Relaxed structures: P2/c MgWO4(110) on P42/nmc HfO2(100)

1 cell of MgWO4(110) on 2 of HfO2(100), with [001] along [001]; the film is strained by +5.0% and −2.7% in the plane and −0.4% along its normal. The learned potential PET-MAD placed the film on the substrate, for up to three pairs of terminations. DFT then relaxed up to 6 Å on each side of the interface, with the rest of the substrate held and the rest of the film rigid, and the same atoms of each slab alone.

The interface (22 Hf, 12 Mg, 92 O and 12 W atoms), relaxed in r2SCAN+rVV10:
138
Lattice="0 5.1523 0 -7.1284 0 0 0 0 53.76" pbc="T T F"
O -5.346 0.911 6.666
O -1.782 0.911 6.666
O -5.348 3.343 6.732
O -1.783 3.343 6.732
Hf -3.565 2.046 7.006
Hf -0.001 2.046 7.006
Hf -5.346 4.676 8.271
Hf -1.782 4.676 8.271
O -7.127 0.693 8.518
O -3.563 0.693 8.518
O -3.565 3.313 8.565
O -0.001 3.313 8.565
O -5.348 4.135 10.331
O -1.784 4.135 10.331
O -5.346 1.568 10.488
O -1.782 1.568 10.488
Hf -7.126 2.522 10.498
Hf -3.562 2.522 10.498
Hf -5.346 0 12.171
Hf -1.782 0 12.171
O -3.564 1.038 12.171
O 0 1.038 12.171
O -3.564 3.615 12.171
O 0 3.615 12.171
O -5.346 1.538 13.953
O -1.782 1.538 13.953
Hf -3.564 2.576 13.953
Hf 0 2.576 13.953
O -5.346 4.114 13.953
O -1.782 4.114 13.953
Hf -5.346 0 15.735
Hf -1.782 0 15.735
O -3.564 1.038 15.735
O 0 1.038 15.735
O -3.564 3.615 15.735
O 0 3.615 15.735
O -5.346 1.538 17.517
O -1.782 1.538 17.517
Hf -3.564 2.576 17.517
Hf 0 2.576 17.517
O -5.346 4.114 17.517
O -1.782 4.114 17.517
Hf -5.346 0 19.299
Hf -1.782 0 19.299
O -3.564 1.038 19.299
O 0 1.038 19.299
O -3.564 3.615 19.299
O 0 3.615 19.299
O -5.395 1.556 21.042
O -1.851 4.11 21.047
O -1.7 1.509 21.143
Hf -7.121 2.605 21.056
Hf -3.531 2.559 21.131
O -5.306 4.095 21.139
O -3.587 0.936 22.557
O -0.176 3.617 22.821
Hf -5.308 0.02 22.868
Hf -1.764 0.009 22.867
O -3.381 3.602 23.014
O -7.047 1.084 23.056
O -2.022 1.494 24.462
O -5.51 4.015 24.535
Hf -7.022 2.553 24.608
O -5.11 1.551 24.776
Hf -3.573 2.876 24.889
O -1.477 4.096 24.939
O -0.179 0.957 26.086
O -3.595 4.591 26.053
Mg -5.475 0.119 26.204
W -1.92 0.341 26.309
O -2.789 1.924 26.778
O -6.388 3.41 26.844
O -1.67 4.647 27.867
O -5.292 1.185 28.002
W -6.197 2.772 28.502
Mg -2.59 2.827 28.594
O -0.683 2.042 28.785
O -4.37 3.755 28.779
O -6.554 4.394 29.527
O -3.116 0.966 29.591
W -4.725 0.214 29.836
Mg -1.172 0.243 29.78
O -5.624 1.798 30.356
O -2.076 3.581 30.487
O -4.592 4.63 31.459
O -1.044 1.231 31.582
Mg -5.471 2.804 32.149
W -1.945 2.826 32.099
O -3.548 2.05 32.337
O -0.102 3.802 32.37
O -2.293 4.419 33.138
O -5.974 1.014 33.174
W -0.449 0.24 33.413
Mg -4.053 0.261 33.361
O -1.349 1.835 33.927
O -4.931 3.584 34.051
O -0.347 4.652 35.037
O -3.928 1.253 35.161
W -4.829 2.848 35.677
Mg -1.226 2.826 35.728
O -6.431 2.072 35.915
O -2.986 3.824 35.948
O -5.176 4.441 36.717
O -1.729 1.036 36.753
Mg -6.937 0.283 36.94
W -3.333 0.262 36.992
O -4.233 1.858 37.506
O -0.686 3.606 37.63
O -3.231 4.674 38.616
O -6.811 1.275 38.74
Mg -4.109 2.849 39.307
W -0.584 2.87 39.256
O -2.187 2.094 39.494
O -5.87 3.846 39.527
O -4.613 1.058 40.332
O -0.931 4.463 40.296
Mg -2.692 0.305 40.519
W -6.217 0.284 40.571
O -7.117 1.88 41.085
O -3.57 3.629 41.209
O -6.097 4.669 42.176
O -2.541 1.308 42.336
W -3.416 2.902 42.829
Mg -6.969 2.854 42.907
O -5.013 2.119 43.086
O -1.598 3.849 43.167
O -0.37 1.065 43.896
O -3.794 4.517 43.86
Mg -5.591 0.26 44.044
W -1.984 0.332 44.196
O -2.829 1.955 44.744
O -6.334 3.619 44.772
O -1.897 4.807 45.815
O -5.667 1.043 45.867
W -6.038 2.704 46.285
Mg -2.5 3.036 46.438
O -4.491 3.257 47.03
O -0.512 2.718 47.106

The strained slab of P2/c MgWO4(110) alone (12 Mg, 48 O and 12 W atoms), relaxed in r2SCAN+rVV10:
72
Lattice="0 5.1523 0 -7.1284 0 0 0 0 34.56" pbc="T T F"
O -0.526 0.384 6.487
O -3.662 4.996 6.568
Mg -5.656 0.077 7.161
W -2.121 0.399 7.324
O -2.492 2.058 7.753
O -6.262 3.461 7.807
O -1.821 4.641 8.839
O -5.323 1.155 8.875
W -6.172 2.779 9.426
Mg -2.564 2.85 9.569
O -0.657 2.047 9.719
O -4.356 3.748 9.75
O -3.143 0.992 10.532
O -6.562 4.41 10.459
Mg -1.186 0.258 10.71
W -4.738 0.205 10.783
O -5.618 1.8 11.279
O -2.063 3.593 11.441
O -4.586 4.63 12.405
O -1.038 1.231 12.529
W -1.94 2.826 13.045
Mg -5.465 2.804 13.096
O -3.542 2.05 13.283
O -0.096 3.802 13.316
O -5.968 1.014 14.121
O -2.287 4.419 14.085
Mg -4.047 0.261 14.308
W -0.444 0.24 14.36
O -1.344 1.836 14.874
O -4.925 3.584 14.998
O -0.341 4.652 15.984
O -3.922 1.253 16.107
W -4.823 2.848 16.624
Mg -1.22 2.826 16.675
O -6.426 2.072 16.862
O -2.98 3.824 16.895
O -1.724 1.036 17.7
O -5.171 4.441 17.663
Mg -6.931 0.283 17.887
W -3.327 0.263 17.939
O -4.227 1.858 18.453
O -0.681 3.607 18.576
O -3.225 4.674 19.563
O -6.806 1.276 19.686
W -0.578 2.871 20.203
Mg -4.104 2.849 20.253
O -2.181 2.095 20.441
O -5.864 3.846 20.474
O -0.926 4.464 21.242
O -4.607 1.058 21.278
W -6.211 0.285 21.517
Mg -2.686 0.306 21.465
O -7.111 1.88 22.032
O -3.564 3.629 22.155
O -6.091 4.67 23.122
O -2.536 1.309 23.282
W -3.41 2.902 23.776
Mg -6.963 2.854 23.853
O -5.007 2.119 24.032
O -1.592 3.85 24.113
O -0.365 1.065 24.842
O -3.788 4.518 24.807
Mg -5.585 0.26 24.99
W -1.979 0.332 25.142
O -2.823 1.956 25.691
O -6.329 3.619 25.719
O -5.661 1.044 26.813
O -1.891 4.807 26.762
W -6.032 2.704 27.232
Mg -2.494 3.036 27.385
O -4.485 3.258 27.977
O -0.506 2.718 28.052
